Relaxed structures: P3221 SiO2(01-11) on I4/mmm Ca4Bi2O(001)

2 cells of SiO2(01-11) on 3 of Ca4Bi2O(001), with [2-1-10] along [010]; the film is strained by +3.5% and −3.1% in the plane and +0.5% along its normal. The learned potential PET-MAD placed the film on the substrate, for up to three pairs of terminations. DFT then relaxed up to 6 Å on each side of the interface, with the rest of the substrate held and the rest of the film rigid, and the same atoms of each slab alone.

The interface (18 Bi, 36 Ca, 81 O and 36 Si atoms), relaxed in r2SCAN+rVV10:
171
Lattice="4.7218 0 0 0 14.1655 0 0 0 56" pbc="T T F"
Ca 4.719 0 6.6
Ca 4.719 4.722 6.6
Ca 4.719 9.444 6.6
Bi 2.355 2.361 6.743
Bi 2.355 7.083 6.743
Bi 2.355 11.805 6.743
Ca 2.358 -0.001 9.125
Ca 0 2.36 9.126
Ca 2.358 4.721 9.125
O 4.721 4.72 9.061
Ca 0 7.082 9.126
Ca 2.358 9.443 9.125
O 4.721 9.442 9.061
Ca 0 11.803 9.126
O 4.721 14.164 9.061
Bi 2.361 2.361 11.444
Bi 2.361 7.083 11.444
Bi 2.361 11.805 11.444
Ca 0 0 11.816
Ca 0 4.722 11.816
Ca 0 9.444 11.816
Ca 2.361 2.361 14.674
Ca 2.361 7.083 14.674
Ca 2.361 11.805 14.674
Bi 0 0 15.045
Bi 0 4.722 15.045
Bi 0 9.444 15.045
Ca 2.361 0 17.361
Ca 0 2.361 17.361
O 2.361 2.361 17.361
Ca 2.361 4.722 17.361
Ca 0 7.083 17.361
O 2.361 7.083 17.361
Ca 2.361 9.444 17.361
Ca 0 11.805 17.361
O 2.361 11.805 17.361
Bi 0 0 19.677
Bi 0 4.722 19.677
Bi 0 9.444 19.677
Ca 2.361 2.361 20.049
Ca 2.361 7.083 20.049
Ca 2.361 11.805 20.049
Ca 0 0 22.907
Ca 0 4.722 22.907
Ca 0 9.444 22.907
Bi 2.361 2.361 23.278
Bi 2.361 7.083 23.278
Bi 2.361 11.805 23.278
O 0.004 9.393 25.176
O 4.701 4.721 25.357
Ca 4.72 7.112 25.395
O 0.019 0.078 25.513
Ca 0.026 11.7 25.464
Ca 2.378 14.131 25.473
Ca 4.716 2.384 25.595
Ca 2.338 4.757 25.575
Ca 2.377 9.38 25.825
Bi 2.443 11.923 27.632
Bi 2.332 2.281 28.122
Ca 0.048 14.067 28.113
Bi 0.171 7.873 28.274
Ca 4.255 4.852 29.176
Ca 0.159 10.896 29.35
O 0.126 13.02 30.085
O 2.547 5.633 30.167
Si 2.39 1.527 30.76
Si 0.287 8.246 30.855
O 1.214 9.641 31.148
O 3.133 11.434 31.221
O 2.845 0.054 31.297
O 0.545 4.428 31.282
Si 3.864 12.943 31.323
O 3.304 2.73 31.4
O 0.942 1.771 31.464
Si 1.692 5.642 31.476
O 3.617 8.796 31.537
O 0.83 7.012 31.759
Si 2.628 10.024 31.878
Si 0.062 3.03 31.966
O 4.658 12.855 32.73
O 2.497 5.356 32.846
O 2.476 10.217 33.472
O 0.082 3.222 33.558
Si 0.068 12.862 34.331
Si 2.462 5.7 34.42
O 2.967 1.68 34.575
O 0.603 8.777 34.585
O 3.354 7.014 34.734
O 0.989 14.126 34.737
Si 3.845 3.018 34.844
Si 1.528 10.094 34.782
O 0.994 6.1 34.945
O 0.625 11.443 34.881
O 3.352 13.172 34.99
O 2.944 4.333 35.14
Si 2.454 0.32 35.287
Si 0.098 7.405 35.278
O 0.071 2.831 36.121
O 2.432 9.914 36.121
O 2.431 0.589 36.874
O 0.07 7.671 36.874
Si 0.09 3.064 37.72
Si 2.451 10.147 37.72
O 2.951 6.118 37.92
O 0.59 13.2 37.92
O 0.986 4.368 38.059
O 3.347 11.45 38.059
Si 1.494 0.362 38.166
Si 3.855 7.445 38.166
O 3.347 3.441 38.271
O 0.986 10.524 38.271
O 0.594 1.691 38.413
O 2.954 8.774 38.413
Si 2.45 4.743 38.611
Si 0.089 11.826 38.611
O 2.432 0.134 39.458
O 0.071 7.217 39.458
O 2.431 4.974 40.21
O 0.07 12.057 40.21
Si 2.451 0.367 41.057
Si 0.09 7.45 41.057
O 0.59 3.421 41.257
O 2.951 10.504 41.257
O 3.347 1.671 41.395
O 0.986 8.754 41.395
Si 1.494 4.748 41.502
Si 3.855 11.831 41.502
O 0.986 0.744 41.607
O 3.347 7.827 41.607
O 0.594 6.077 41.75
O 2.954 13.159 41.75
Si 0.089 2.046 41.947
Si 2.45 9.129 41.947
O 2.432 4.52 42.794
O 0.071 11.603 42.794
O 0.07 2.277 43.547
O 2.431 9.36 43.547
Si 2.456 4.782 44.385
Si 0.095 11.865 44.385
O 2.896 0.753 44.469
O 0.535 7.836 44.469
O 3.369 6.064 44.696
O 1.008 13.146 44.696
Si 3.823 2.033 44.803
Si 1.462 9.115 44.803
O 1.002 5.165 44.952
O 3.362 12.248 44.952
O 2.963 3.406 45.159
O 0.602 10.489 45.159
Si 0.094 6.485 45.262
Si 2.455 13.567 45.262
O 0.007 1.7 46.087
O 2.368 8.783 46.087
O 0.106 6.839 46.816
O 2.467 13.921 46.816
Si 0.185 1.98 47.663
O 1.083 3.354 47.739
O 2.953 5.284 47.658
Si 2.546 9.063 47.663
O 3.444 10.437 47.739
O 0.592 12.366 47.658
Si 2.572 3.8 47.856
Si 0.212 10.883 47.856
O 3.496 2.58 48.248
Si 4.068 6.472 48.244
O 1.135 9.663 48.248
Si 1.707 13.555 48.244
O 0.746 0.737 48.455
O 3.107 7.82 48.455
O 0.195 5.93 49.392
O 2.556 13.013 49.392

The strained slab of P3221 SiO2(01-11) alone (72 O and 36 Si atoms), relaxed in r2SCAN+rVV10:
108
Lattice="4.7218 0 0 0 14.1655 0 0 0 33.6" pbc="T T F"
O 2.623 6.314 7.302
O 0.262 13.396 7.302
O 0.772 4.376 8.162
O 3.133 11.458 8.162
O 3.534 2.501 8.312
O 1.173 9.584 8.312
Si 1.736 5.724 8.395
Si 4.096 12.806 8.395
Si 2.591 1.28 8.65
Si 0.229 8.362 8.65
O 1.129 1.772 8.865
Si 0.201 3.122 8.935
O 3.49 8.855 8.865
Si 2.562 10.205 8.935
O 0.604 6.898 8.972
O 2.965 13.981 8.972
O 2.465 5.324 9.83
O 0.105 12.407 9.83
O 4.719 3.382 10.514
O 2.358 10.465 10.514
Si 2.464 5.697 11.379
Si 0.103 12.779 11.379
O 2.971 1.702 11.507
O 0.61 8.785 11.507
O 3.366 7.021 11.687
O 1.005 14.104 11.687
Si 3.841 3.065 11.825
Si 1.48 10.148 11.825
O 1.013 6.116 11.938
O 3.374 13.199 11.938
Si 2.465 0.322 12.242
O 2.927 4.354 12.177
Si 0.104 7.404 12.242
O 0.567 11.436 12.177
O 0.093 2.823 13.084
O 2.454 9.905 13.084
O 2.453 0.58 13.837
O 0.092 7.663 13.837
Si 0.112 3.056 14.683
Si 2.473 10.139 14.683
O 2.973 6.109 14.883
O 0.612 13.192 14.883
O 1.008 4.359 15.022
O 3.369 11.442 15.022
Si 1.516 0.354 15.129
Si 3.877 7.436 15.129
O 3.369 3.433 15.234
O 1.008 10.516 15.234
O 0.616 1.683 15.376
O 2.977 8.765 15.376
Si 2.472 4.734 15.574
Si 0.111 11.817 15.574
O 2.454 0.126 16.421
O 0.093 7.208 16.421
O 2.453 4.966 17.174
O 0.092 12.049 17.174
Si 2.473 0.359 18.02
Si 0.112 7.442 18.02
O 0.612 3.412 18.22
O 2.973 10.495 18.22
O 3.369 1.662 18.359
O 1.008 8.745 18.359
Si 1.516 4.739 18.466
Si 3.877 11.822 18.466
O 1.008 0.736 18.571
O 3.369 7.819 18.571
O 0.616 6.068 18.713
O 2.977 13.151 18.713
Si 0.111 2.038 18.911
Si 2.472 9.12 18.911
O 2.454 4.511 19.758
O 0.093 11.594 19.758
O 0.092 2.269 20.51
O 2.453 9.352 20.51
Si 2.478 4.774 21.349
Si 0.117 11.857 21.349
O 2.918 0.745 21.432
O 0.558 7.828 21.432
O 3.391 6.055 21.659
O 1.03 13.138 21.659
Si 3.845 2.024 21.766
Si 1.484 9.107 21.766
O 1.024 5.157 21.915
O 3.385 12.24 21.915
O 2.985 3.398 22.122
O 0.624 10.48 22.122
Si 0.117 6.476 22.226
Si 2.478 13.559 22.226
O 0.029 1.692 23.05
O 2.39 8.775 23.05
O 0.129 6.83 23.78
O 2.489 13.913 23.78
Si 0.207 1.972 24.626
O 2.976 5.275 24.621
Si 2.568 9.055 24.626
O 0.615 12.358 24.621
O 1.105 3.346 24.703
O 3.466 10.429 24.703
Si 2.595 3.792 24.819
Si 0.234 10.874 24.819
O 3.518 2.572 25.211
Si 4.09 6.464 25.208
O 1.157 9.654 25.211
Si 1.73 13.547 25.208
O 0.768 0.728 25.418
O 3.129 7.811 25.418
O 0.217 5.922 26.355
O 2.578 13.005 26.355
